Relaxed surfaces of Mo3IrZn (Cmmm)

Miller indices refer to the conventional cell with roughly a = 21.7 Å, b = 4.4 Å, c = 3.1 Å. A slab's termination, or an adsorbate's site, needn't be the most stable one. Unless it was free, the lattice is the bulk crystal's, which may come from another functional.

A (100) slab (2 Ir, 6 Mo and 2 Zn atoms), relaxed in RPBE:
10
Lattice="3.1659 0 0 0 4.3568 0 0 0 23.6973" pbc="T T F"
Zn 1.583 0 7.161
Ir 0 2.178 7.522
Mo 0 0 9.562
Mo 1.583 2.178 9.608
Mo 1.583 0 11.849
Mo 0 2.178 11.849
Mo 0 0 14.135
Mo 1.583 2.178 14.09
Ir 0 2.178 16.175
Zn 1.583 0 16.536
